Relaxed structures from a DFT study of Cu at the coincidence interface of Mo(110) with β-Si3N4(0001)

They can include metastable forms and reference structures, such as a clean host or a free molecule. Learned potentials proposed many of the starting structures, and made any amorphous part.

A periodic cell (CuMo90N64Si48), relaxed in r2SCAN with the first 43 atoms held:
203
Lattice="0 7.7175 0 -13.6428 0 0 -1.589 -1.1952 25.0863" pbc="T T T"
Mo -8.42 0.877 0.298
Mo -11.044 1.123 0.42
Mo -5.679 1.087 0.377
Mo -12.134 3.573 0.398
Mo -6.43 3.648 0.365
Mo -1.152 3.65 0.389
Mo -9.145 3.692 0.401
Mo -12.894 6.326 0.419
Mo -1.97 6.362 0.403
Mo -0.095 1.065 0.539
Mo -3.803 3.901 0.468
Mo -4.747 6.328 0.488
Mo -2.956 1.171 0.599
Mo -10.226 6.048 0.669
Mo -7.429 6.262 0.733
N -11.529 1.501 22.033
N -2.222 1.028 22.066
N -6.637 1.457 22.091
Si -14.833 2.458 22.116
N -9.056 4.964 22.099
N -4.761 5.199 22.065
N -13.46 5.405 22.12
Si -10.848 -0.092 22.189
Si -8.401 1.648 22.213
Si -4.013 3.615 22.18
N -2.261 3.849 22.215
Si -1.586 5.47 22.223
Si -7.99 6.339 22.232
N -9.079 0.025 22.329
N -4.514 -0.034 23.431
Si -12.052 2.371 23.426
N -13.751 2.521 23.428
Si -2.784 0.249 23.51
Si -5.623 1.343 23.496
Si -12.49 5.491 23.542
Si -5.175 6.053 23.508
N -11.491 -0.788 23.635
N -8.998 2.539 23.582
N -4.45 2.666 23.573
N -11.335 4.028 23.596
Si -9.538 4.213 23.588
N -6.906 6.341 23.62
N -2.11 6.243 23.74
Mo -10.158 2.348 2.573
Mo -7.413 2.392 2.598
Mo -0.174 4.966 2.599
Mo -11.987 7.507 2.639
Mo -6.504 -0.113 2.716
Mo -12.908 2.384 2.695
Mo -4.707 2.432 2.671
Mo -1.978 2.438 2.654
Mo -11.084 4.901 2.678
Mo -8.316 4.916 2.74
Mo -5.599 4.959 2.719
Mo -2.886 5.004 2.675
Mo -9.252 7.539 2.68
Mo -3.815 7.548 2.676
Mo -1.076 7.53 2.667
Mo -13.814 1.101 4.881
Mo -11.077 1.084 4.887
Mo -8.36 1.095 4.877
Mo -5.614 1.109 4.885
Mo -2.889 1.105 4.903
Mo -11.995 3.646 4.881
Mo -9.258 3.648 4.88
Mo -6.521 3.661 4.903
Mo -3.788 3.68 4.903
Mo -1.076 3.685 4.9
Mo -12.897 6.236 4.878
Mo -10.178 6.233 4.889
Mo -7.439 6.242 4.912
Mo -4.714 6.242 4.91
Mo -1.982 6.249 4.899
Mo -12.001 -0.199 7.105
Mo -9.256 -0.195 7.104
Mo -6.527 -0.191 7.133
Mo -3.797 -0.185 7.13
Mo -1.081 -0.19 7.125
Mo -12.905 2.375 7.109
Mo -10.17 2.368 7.097
Mo -7.431 2.387 7.108
Mo -4.703 2.39 7.118
Mo -1.994 2.389 7.128
Mo -13.814 4.941 7.123
Mo -11.087 4.939 7.109
Mo -8.355 4.946 7.101
Mo -5.604 4.961 7.135
Mo -2.892 4.97 7.148
Mo -5.64 1.039 9.307
Mo -13.851 1.131 9.348
Mo -11.088 1.099 9.303
Mo -8.343 1.094 9.316
Mo -11.969 3.636 9.347
Mo -9.256 3.649 9.324
Mo -6.546 3.678 9.29
Mo -12.911 6.222 9.311
Mo -10.159 6.194 9.318
Mo -7.436 6.216 9.341
Mo -2.919 1.067 9.359
Mo -3.799 3.681 9.39
Mo -1.09 3.665 9.367
Mo -4.745 6.225 9.42
Mo -2.021 6.24 9.389
Mo -12.016 -0.285 11.378
Mo -9.227 -0.164 11.402
Mo -4.777 2.419 11.377
Mo -1.103 -0.179 11.527
Mo -7.418 2.408 11.484
Mo -13.633 4.915 11.458
Mo -6.507 -0.097 11.621
Mo -12.894 2.348 11.568
Mo -10.224 2.318 11.57
Mo -8.332 4.834 11.552
Mo -10.999 4.979 11.558
Mo -5.675 5.024 11.645
Mo -2.861 4.996 11.643
Mo -3.829 -0.077 11.725
Mo -2.109 2.286 11.718
N -2.445 0.693 13.121
N -6.789 1.336 13.45
N -2.345 3.655 13.354
Si -10.919 -0.21 13.544
Cu -13.419 0.56 13.544
N -11.473 1.523 13.49
Si -4.094 3.528 13.494
N -9.11 4.984 13.522
N -4.663 5.195 13.496
Si -1.199 6.223 13.517
Si -8.525 1.605 13.579
Si -14.286 3.375 13.573
Si -8.011 6.349 13.569
N -9.169 -0.031 13.654
N -13.626 5.006 13.8
N -4.616 0.015 14.741
Si -2.873 0.251 14.805
Si -5.704 1.408 14.833
Si -11.96 2.325 14.949
N -11.328 3.932 14.909
Si -9.575 4.106 14.915
Si -5.255 6.095 14.861
N -13.755 2.428 14.962
N -8.906 2.496 15.016
N -4.604 2.772 14.968
Si -12.416 5.272 15.025
N -7.009 6.273 14.989
N -2.049 6.437 14.997
N -11.459 6.727 15.018
N -2.32 1.086 16.276
N -6.623 1.443 16.347
Si -1.224 2.456 16.335
N -2.264 3.881 16.279
N -4.77 5.278 16.342
Si -10.843 -0.165 16.432
N -9.087 0.012 16.403
N -11.555 1.444 16.39
Si -8.376 1.628 16.42
Si -4.039 3.671 16.352
N -9.096 4.922 16.392
N -13.428 5.321 16.448
Si -1.553 5.494 16.377
Si -8.027 6.315 16.414
N -4.56 0.02 17.739
Si -2.805 0.217 17.745
Si -5.609 1.439 17.772
Si -12.104 2.291 17.802
N -13.879 2.418 17.782
N -4.541 2.845 17.802
N -11.387 3.901 17.821
Si -9.617 4.083 17.827
Si -5.275 6.124 17.785
N -7.038 6.298 17.848
N -2.051 6.338 17.819
N -8.858 2.49 17.853
Si -12.431 5.32 17.867
N -11.365 6.726 17.869
N -2.282 1.035 19.201
N -11.599 1.449 19.232
N -6.594 1.47 19.227
Si -1.229 2.452 19.222
N -2.271 3.873 19.238
N -4.792 5.267 19.226
Si -10.836 -0.141 19.299
N -9.078 0.034 19.321
Si -8.357 1.644 19.292
Si -4.031 3.675 19.252
N -9.097 4.922 19.262
N -13.433 5.357 19.288
Si -1.563 5.487 19.278
Si -8.031 6.328 19.299
Si -2.799 0.194 20.648
Si -12.102 2.329 20.638
N -13.867 2.455 20.643
N -11.357 -0.961 20.746
N -4.56 0.006 20.675
Si -5.606 1.43 20.664
N -8.86 2.488 20.73
N -4.52 2.815 20.69
N -11.382 3.937 20.721
Si -9.604 4.092 20.707
Si -12.427 5.357 20.712
Si -5.277 6.107 20.672
N -7.034 6.316 20.733
N -2.075 6.308 20.732

A periodic cell (CuMo89N64Si48), relaxed in r2SCAN with the first 43 atoms held:
202
Lattice="0 7.7175 0 -13.6428 0 0 -1.589 -1.1952 25.0863" pbc="T T T"
Mo -8.42 0.877 0.298
Mo -11.044 1.123 0.42
Mo -5.679 1.087 0.377
Mo -12.134 3.573 0.398
Mo -6.43 3.648 0.365
Mo -1.152 3.65 0.389
Mo -9.145 3.692 0.401
Mo -12.894 6.326 0.419
Mo -1.97 6.362 0.403
Mo -0.095 1.065 0.539
Mo -3.803 3.901 0.468
Mo -4.747 6.328 0.488
Mo -2.956 1.171 0.599
Mo -10.226 6.048 0.669
Mo -7.429 6.262 0.733
N -11.529 1.501 22.033
N -2.222 1.028 22.066
N -6.637 1.457 22.091
Si -14.833 2.458 22.116
N -9.056 4.964 22.099
N -4.761 5.199 22.065
N -13.46 5.405 22.12
Si -10.848 -0.092 22.189
Si -8.401 1.648 22.213
Si -4.013 3.615 22.18
N -2.261 3.849 22.215
Si -1.586 5.47 22.223
Si -7.99 6.339 22.232
N -9.079 0.025 22.329
N -4.514 -0.034 23.431
Si -12.052 2.371 23.426
N -13.751 2.521 23.428
Si -2.784 0.249 23.51
Si -5.623 1.343 23.496
Si -12.49 5.491 23.542
Si -5.175 6.053 23.508
N -11.491 -0.788 23.635
N -8.998 2.539 23.582
N -4.45 2.666 23.573
N -11.335 4.028 23.596
Si -9.538 4.213 23.588
N -6.906 6.341 23.62
N -2.11 6.243 23.74
Mo -10.153 2.355 2.578
Mo -7.411 2.399 2.6
Mo -0.167 4.975 2.603
Mo -11.98 7.515 2.642
Mo -6.499 -0.108 2.72
Mo -12.902 2.391 2.699
Mo -4.702 2.437 2.675
Mo -1.972 2.445 2.657
Mo -11.077 4.908 2.686
Mo -8.31 4.923 2.746
Mo -5.594 4.964 2.723
Mo -2.882 5.009 2.679
Mo -9.247 7.546 2.683
Mo -1.07 7.536 2.671
Mo -3.807 7.554 2.68
Mo -13.799 1.116 4.886
Mo -11.065 1.099 4.898
Mo -8.35 1.107 4.885
Mo -5.605 1.118 4.884
Mo -2.875 1.117 4.907
Mo -11.984 3.663 4.891
Mo -9.249 3.66 4.891
Mo -6.508 3.674 4.915
Mo -3.775 3.693 4.911
Mo -1.062 3.697 4.904
Mo -10.169 6.249 4.9
Mo -12.888 6.252 4.89
Mo -7.432 6.254 4.917
Mo -4.705 6.256 4.915
Mo -1.967 6.261 4.908
Mo -11.984 -0.179 7.121
Mo -9.239 -0.176 7.119
Mo -6.504 -0.18 7.149
Mo -3.781 -0.169 7.134
Mo -1.063 -0.163 7.13
Mo -12.897 2.402 7.128
Mo -10.157 2.391 7.111
Mo -7.417 2.404 7.115
Mo -4.681 2.398 7.12
Mo -1.97 2.405 7.138
Mo -13.794 4.96 7.142
Mo -11.072 4.961 7.121
Mo -8.347 4.968 7.118
Mo -5.592 4.978 7.136
Mo -2.876 4.985 7.139
Mo -11.07 1.133 9.32
Mo -8.323 1.115 9.325
Mo -5.62 1.057 9.31
Mo -9.237 3.683 9.338
Mo -6.527 3.687 9.287
Mo -12.878 6.262 9.332
Mo -2.882 1.092 9.401
Mo -13.822 1.165 9.375
Mo -11.952 3.66 9.381
Mo -3.803 3.679 9.364
Mo -1.074 3.708 9.387
Mo -10.156 6.225 9.353
Mo -7.4 6.237 9.368
Mo -1.957 6.298 9.363
Mo -4.697 6.239 9.453
Mo -9.183 -0.156 11.399
Mo -12.031 -0.133 11.448
Mo -4.745 2.443 11.382
Cu -2.755 5.008 11.362
Mo -7.392 2.42 11.488
Mo -13.554 4.984 11.521
Mo -1.109 -0.239 11.62
Mo -6.458 -0.054 11.642
Mo -12.901 2.335 11.579
Mo -10.197 2.354 11.587
Mo -8.29 4.858 11.563
Mo -10.997 5.024 11.599
Mo -3.826 -0.033 11.695
Mo -2.04 2.263 11.72
Mo -5.649 5 11.681
N -2.35 0.704 13.148
N -11.553 1.428 13.349
N -6.787 1.36 13.445
Si -4.056 3.639 13.474
N -2.303 3.934 13.46
N -9.142 4.99 13.519
N -4.796 5.23 13.513
Si -1.632 5.667 13.495
Si -10.913 -0.287 13.561
Si -8.533 1.613 13.574
Si -14.277 3.28 13.583
Si -8.038 6.351 13.586
N -9.18 -0.022 13.657
N -13.666 4.966 13.764
N -4.606 0.033 14.735
Si -2.831 0.228 14.784
Si -5.682 1.436 14.82
N -11.375 3.868 14.842
Si -12.035 2.233 14.861
N -4.576 2.805 14.924
Si -9.625 4.088 14.903
Si -5.293 6.129 14.891
N -13.781 2.441 14.993
N -8.922 2.491 15.011
Si -12.464 5.231 14.995
N -7.04 6.299 15.003
N -2.116 6.365 14.985
N -11.464 6.669 15.015
N -2.312 1.05 16.273
N -11.585 1.41 16.341
N -6.622 1.461 16.331
Si -1.232 2.437 16.34
Si -4.048 3.675 16.346
N -2.277 3.863 16.311
N -4.793 5.28 16.347
Si -10.865 -0.189 16.42
N -9.107 0.007 16.404
Si -8.384 1.623 16.412
N -9.128 4.912 16.379
N -13.448 5.311 16.437
Si -1.571 5.477 16.391
Si -8.058 6.309 16.42
N -4.574 0.015 17.741
Si -2.815 0.206 17.742
Si -5.618 1.438 17.766
Si -12.115 2.272 17.765
N -13.886 2.403 17.784
N -8.866 2.482 17.848
N -4.551 2.842 17.794
N -11.399 3.885 17.796
Si -9.632 4.072 17.819
Si -5.291 6.12 17.791
N -7.056 6.29 17.848
N -2.062 6.329 17.826
Si -12.443 5.306 17.853
N -11.376 6.711 17.866
N -2.292 1.03 19.199
N -11.603 1.444 19.212
N -6.601 1.466 19.224
Si -1.232 2.443 19.222
Si -4.034 3.669 19.248
N -2.275 3.865 19.246
N -4.801 5.261 19.227
Si -10.845 -0.148 19.291
N -9.086 0.028 19.321
Si -8.365 1.638 19.289
N -9.108 4.915 19.256
N -13.438 5.348 19.284
Si -1.568 5.479 19.282
Si -8.042 6.322 19.299
Si -2.803 0.191 20.648
Si -12.103 2.322 20.626
N -13.868 2.448 20.642
N -11.361 -0.962 20.745
N -4.564 0.003 20.677
Si -5.609 1.428 20.661
N -8.863 2.485 20.729
N -4.524 2.812 20.689
N -11.385 3.933 20.715
Si -9.607 4.089 20.706
Si -12.43 5.353 20.707
Si -5.281 6.104 20.671
N -7.039 6.312 20.732
N -2.077 6.306 20.734

A periodic cell (CuMo89N64Si48), relaxed in r2SCAN with the first 43 atoms held:
202
Lattice="0 7.7175 0 -13.6428 0 0 -1.589 -1.1952 25.0863" pbc="T T T"
Mo -8.42 0.877 0.298
Mo -11.044 1.123 0.42
Mo -5.679 1.087 0.377
Mo -12.134 3.573 0.398
Mo -6.43 3.648 0.365
Mo -1.152 3.65 0.389
Mo -9.145 3.692 0.401
Mo -12.894 6.326 0.419
Mo -1.97 6.362 0.403
Mo -0.095 1.065 0.539
Mo -3.803 3.901 0.468
Mo -4.747 6.328 0.488
Mo -2.956 1.171 0.599
Mo -10.226 6.048 0.669
Mo -7.429 6.262 0.733
N -11.529 1.501 22.033
N -2.222 1.028 22.066
N -6.637 1.457 22.091
Si -14.833 2.458 22.116
N -9.056 4.964 22.099
N -4.761 5.199 22.065
N -13.46 5.405 22.12
Si -10.848 -0.092 22.189
Si -8.401 1.648 22.213
Si -4.013 3.615 22.18
N -2.261 3.849 22.215
Si -1.586 5.47 22.223
Si -7.99 6.339 22.232
N -9.079 0.025 22.329
N -4.514 -0.034 23.431
Si -12.052 2.371 23.426
N -13.751 2.521 23.428
Si -2.784 0.249 23.51
Si -5.623 1.343 23.496
Si -12.49 5.491 23.542
Si -5.175 6.053 23.508
N -11.491 -0.788 23.635
N -8.998 2.539 23.582
N -4.45 2.666 23.573
N -11.335 4.028 23.596
Si -9.538 4.213 23.588
N -6.906 6.341 23.62
N -2.11 6.243 23.74
Mo -10.146 2.367 2.577
Mo -7.401 2.414 2.602
Mo -13.802 4.987 2.601
Mo -11.973 7.526 2.643
Mo -6.493 -0.093 2.716
Mo -12.893 2.403 2.695
Mo -4.694 2.451 2.674
Mo -1.962 2.456 2.654
Mo -11.069 4.919 2.686
Mo -8.304 4.936 2.747
Mo -5.586 4.98 2.724
Mo -2.873 5.023 2.672
Mo -1.062 7.549 2.67
Mo -9.239 7.56 2.679
Mo -3.801 7.566 2.679
Mo -13.783 1.139 4.883
Mo -11.049 1.126 4.894
Mo -8.336 1.132 4.884
Mo -5.592 1.141 4.887
Mo -2.862 1.142 4.903
Mo -11.97 3.69 4.892
Mo -9.232 3.686 4.892
Mo -6.496 3.697 4.912
Mo -3.76 3.715 4.903
Mo -1.047 3.723 4.896
Mo -12.87 6.275 4.885
Mo -10.152 6.275 4.902
Mo -7.415 6.279 4.92
Mo -4.69 6.278 4.907
Mo -1.954 6.286 4.9
Mo -11.966 -0.134 7.122
Mo -9.219 -0.139 7.116
Mo -6.491 -0.141 7.137
Mo -3.753 -0.139 7.125
Mo -1.038 -0.124 7.121
Mo -12.865 2.447 7.115
Mo -10.131 2.43 7.109
Mo -7.391 2.44 7.122
Mo -4.661 2.441 7.117
Mo -1.941 2.449 7.122
Mo -13.77 5.017 7.132
Mo -11.044 5.001 7.118
Mo -8.32 5.004 7.122
Mo -5.561 5.009 7.141
Mo -2.853 5.027 7.139
Mo -5.586 1.087 9.319
Mo -2.874 1.126 9.344
Mo -11.042 1.179 9.317
Mo -8.289 1.164 9.327
Mo -9.215 3.714 9.344
Mo -6.487 3.734 9.305
Mo -12.84 6.314 9.321
Mo -13.8 1.231 9.369
Mo -11.927 3.738 9.386
Mo -3.728 3.737 9.366
Mo -1.007 3.8 9.352
Mo -10.13 6.278 9.356
Mo -7.387 6.27 9.355
Mo -4.689 6.29 9.412
Mo -1.942 6.331 9.402
Mo -4.687 2.406 11.323
Mo -9.156 -0.103 11.4
Cu -1.926 2.48 11.414
Mo -0.992 -0.088 11.495
Mo -12.004 -0.037 11.466
Mo -7.347 2.435 11.512
Mo -8.277 4.861 11.541
Mo -6.449 -0.076 11.634
Mo -10.128 2.403 11.584
Mo -12.799 2.475 11.552
Mo -2.892 5.035 11.629
Mo -13.618 5.102 11.552
Mo -10.932 5.121 11.623
Mo -5.608 5.076 11.645
Mo -3.679 -0.026 11.71
N -2.418 3.54 13.182
N -2.244 0.185 13.258
N -11.57 1.412 13.325
N -6.805 1.313 13.465
Si -14.357 3.335 13.473
Si -4.143 3.455 13.502
N -9.222 4.997 13.495
N -4.698 5.113 13.537
Si -1.592 6.118 13.504
Si -10.912 -0.308 13.572
Si -8.536 1.604 13.587
Si -8.059 6.324 13.571
N -9.187 -0.032 13.658
N -13.79 5.073 13.782
N -4.646 -0.04 14.754
Si -12.105 2.226 14.818
N -11.433 3.859 14.82
Si -2.891 0.112 14.892
Si -5.724 1.354 14.851
N -13.852 2.457 14.906
Si -9.677 4.078 14.891
Si -5.295 6.039 14.873
N -8.945 2.488 15.014
N -4.626 2.71 14.986
Si -12.528 5.223 14.989
N -7.056 6.231 14.983
N -11.508 6.657 15.011
N -2.181 6.273 15.108
N -2.332 1.005 16.296
N -11.635 1.402 16.309
Si -1.258 2.396 16.3
N -2.317 3.796 16.305
Si -10.903 -0.198 16.41
N -9.14 -0.012 16.393
N -6.66 1.401 16.355
Si -8.417 1.603 16.416
Si -4.082 3.62 16.365
N -9.167 4.897 16.369
N -4.83 5.22 16.356
Si -1.598 5.392 16.438
Si -8.083 6.284 16.406
N -13.474 5.27 16.457
N -4.589 -0.023 17.746
Si -12.139 2.259 17.747
Si -2.827 0.162 17.768
Si -5.639 1.398 17.78
N -13.908 2.38 17.756
N -4.574 2.802 17.82
N -11.415 3.868 17.797
Si -9.652 4.058 17.816
Si -5.315 6.083 17.787
N -7.08 6.267 17.837
N -8.885 2.468 17.851
Si -12.459 5.286 17.858
N -2.084 6.281 17.859
N -11.403 6.703 17.863
N -2.296 1.006 19.205
N -11.618 1.435 19.2
N -6.616 1.443 19.236
Si -1.241 2.422 19.209
N -4.82 5.237 19.229
Si -10.861 -0.157 19.284
N -9.101 0.018 19.317
Si -8.379 1.626 19.292
Si -4.048 3.648 19.255
N -2.286 3.841 19.252
N -9.122 4.904 19.252
N -13.446 5.329 19.296
Si -1.577 5.454 19.305
Si -8.057 6.311 19.294
Si -12.108 2.315 20.619
N -13.874 2.438 20.634
N -11.367 -0.965 20.746
N -4.569 -0.008 20.679
Si -2.808 0.182 20.656
Si -5.614 1.417 20.665
N -8.868 2.48 20.73
N -4.529 2.801 20.7
N -11.388 3.926 20.718
Si -9.612 4.084 20.706
Si -12.431 5.347 20.709
Si -5.29 6.094 20.668
N -7.048 6.306 20.727
N -2.085 6.296 20.745

A slab (CuMo90N64Si48), relaxed in r2SCAN with the first 43 atoms held:
203
Lattice="0 7.7175 0 -13.6428 0 0 0 0 36.51" pbc="T T F"
N -2.222 1.028 15.489
N -11.529 1.501 15.456
N -6.637 1.457 15.515
Si -1.19 2.458 15.539
N -9.056 4.964 15.523
N -4.761 5.199 15.489
N -13.46 5.405 15.544
Si -8.401 1.648 15.637
Si -4.013 3.615 15.604
N -2.261 3.849 15.639
Si -1.586 5.47 15.646
Si -10.848 7.625 15.613
Si -7.99 6.339 15.655
N -9.079 0.025 15.752
Si -12.052 2.371 16.849
Si -2.784 0.249 16.934
Si -5.623 1.343 16.92
N -0.108 2.521 16.851
Si -5.175 6.053 16.932
N -4.514 7.683 16.855
N -8.998 2.539 17.006
N -4.45 2.666 16.996
N -11.335 4.028 17.02
Si -9.538 4.213 17.011
Si -12.49 5.491 16.966
N -6.906 6.341 17.044
N -11.491 6.929 17.059
N -2.11 6.243 17.164
Mo -10.009 7.399 18.808
Mo -0.08 2.378 18.908
Mo -10.734 2.497 18.911
Mo -8.019 2.453 18.875
Mo -2.741 2.455 18.899
Mo -0.84 5.131 18.929
Mo -3.559 5.167 18.913
Mo -12.633 7.645 18.93
Mo -7.268 7.608 18.887
Mo -5.392 2.706 18.978
Mo -6.336 5.132 18.998
Mo -1.684 7.586 19.049
Mo -4.545 7.692 19.109
Mo -11.815 4.852 19.179
Mo -9.018 5.067 19.243
Cu -0.479 1.251 6.507
N -2.313 4.312 6.632
N -9.157 0.069 6.727
Si -0.74 3.523 6.824
N -1.843 7.663 6.772
N -11.794 1.354 6.897
N -6.648 1.459 6.897
N -9.161 4.968 6.916
N -4.944 5.311 6.865
Si -8.226 1.499 7.147
Si -3.931 4.085 7.105
N -0.018 5.172 7.069
Si -1.59 5.964 7.08
Si -10.855 0.058 7.163
Si -8.307 6.301 7.165
N -4.566 0.062 8.225
Si -5.579 1.492 8.206
Si -5.329 6.166 8.236
Si -2.795 0.062 8.273
Si -12.129 2.288 8.29
N -4.41 2.863 8.26
N -11.402 3.884 8.258
Si -9.647 4.096 8.269
Si -12.482 5.264 8.342
N -8.956 2.451 8.358
N -0.226 2.636 8.357
N -7.11 6.41 8.375
N -11.379 6.68 8.367
N -2.29 6.175 8.637
N -2.254 0.995 9.7
N -6.581 1.53 9.745
Si -1.256 2.429 9.749
N -9.121 0.033 9.773
N -11.658 1.423 9.767
Si -8.348 1.65 9.822
Si -4.055 3.7 9.784
N -2.293 3.822 9.831
N -9.12 4.89 9.79
N -13.427 5.346 9.841
N -4.888 5.266 9.753
Si -8.076 6.311 9.843
Si -10.891 7.561 9.842
Si -1.568 5.407 9.924
N -4.565 0.01 11.186
Si -2.797 0.184 11.175
Si -5.605 1.437 11.187
Si -12.134 2.284 11.2
N -0.25 2.418 11.204
N -4.546 2.839 11.219
N -11.396 3.886 11.231
Si -9.635 4.073 11.233
Si -5.3 6.121 11.198
N -8.867 2.481 11.255
Si -12.438 5.307 11.262
N -7.072 6.318 11.261
N -2.053 6.309 11.326
N -11.369 6.717 11.276
N -2.288 1.029 12.63
N -11.608 1.446 12.638
N -6.601 1.464 12.646
Si -1.236 2.444 12.645
N -4.817 5.256 12.644
N -9.091 0.033 12.73
Si -8.36 1.639 12.704
Si -4.035 3.671 12.673
N -2.275 3.863 12.709
N -9.106 4.913 12.675
N -13.426 5.344 12.71
Si -1.559 5.471 12.75
Si -8.047 6.326 12.719
Si -10.848 7.576 12.71
N -4.565 0.001 14.108
Si -2.805 0.193 14.072
Si -5.609 1.426 14.082
Si -12.104 2.324 14.05
N -0.223 2.449 14.068
N -8.861 2.484 14.148
N -4.527 2.812 14.116
N -11.379 3.931 14.147
Si -9.605 4.088 14.125
Si -12.423 5.351 14.129
Si -5.283 6.103 14.088
N -7.044 6.315 14.153
N -2.077 6.31 14.183
N -11.357 6.756 14.166
Mo -11.741 1.157 21.085
Mo -9.004 1.202 21.11
Mo -1.758 3.776 21.105
Mo -13.568 6.318 21.148
Mo -6.294 1.241 21.183
Mo -3.562 1.245 21.162
Mo -0.847 1.193 21.209
Mo -12.668 3.71 21.194
Mo -7.189 3.77 21.232
Mo -4.474 3.813 21.184
Mo -10.841 6.347 21.191
Mo -2.661 6.338 21.179
Mo -8.093 6.413 21.231
Mo -5.403 6.361 21.187
Mo -9.902 3.725 21.252
Mo -13.573 2.465 23.394
Mo -10.839 2.469 23.404
Mo -8.106 2.48 23.422
Mo -5.372 2.493 23.408
Mo -2.656 2.498 23.402
Mo -11.758 5.055 23.41
Mo -9.029 5.064 23.431
Mo -6.299 5.059 23.419
Mo -3.564 5.067 23.401
Mo -0.835 5.051 23.394
Mo -12.654 7.619 23.407
Mo -9.943 7.637 23.399
Mo -7.205 7.643 23.4
Mo -4.472 7.64 23.413
Mo -1.747 7.632 23.392
Mo -11.753 1.196 25.629
Mo -9.022 1.2 25.642
Mo -6.293 1.206 25.641
Mo -3.561 1.204 25.629
Mo -0.835 1.201 25.624
Mo -12.66 3.77 25.632
Mo -9.934 3.77 25.634
Mo -7.201 3.775 25.643
Mo -4.472 3.778 25.641
Mo -1.744 3.772 25.627
Mo -13.573 6.344 25.63
Mo -10.842 6.346 25.643
Mo -2.652 6.346 25.633
Mo -8.115 6.35 25.645
Mo -5.382 6.354 25.639
Mo -13.571 2.486 27.871
Mo -10.843 2.489 27.879
Mo -8.116 2.488 27.879
Mo -5.381 2.487 27.878
Mo -2.653 2.486 27.873
Mo -11.753 5.058 27.874
Mo -9.022 5.063 27.883
Mo -6.293 5.06 27.88
Mo -3.564 5.059 27.875
Mo -0.836 5.059 27.875
Mo -12.663 7.633 27.875
Mo -9.936 7.632 27.878
Mo -7.203 7.635 27.881
Mo -4.475 7.631 27.877
Mo -1.747 7.632 27.874
Mo -11.756 1.202 30.003
Mo -9.025 1.204 30.006
Mo -6.293 1.2 30.003
Mo -3.561 1.203 30.005
Mo -0.837 1.203 30.003
Mo -12.66 3.775 30.005
Mo -9.936 3.773 30.005
Mo -7.201 3.775 30.004
Mo -4.469 3.775 30.003
Mo -1.742 3.775 29.999
Mo -13.572 6.346 30.002
Mo -10.843 6.349 30.007
Mo -8.116 6.345 30.005
Mo -5.383 6.347 30.004
Mo -2.654 6.348 30.001
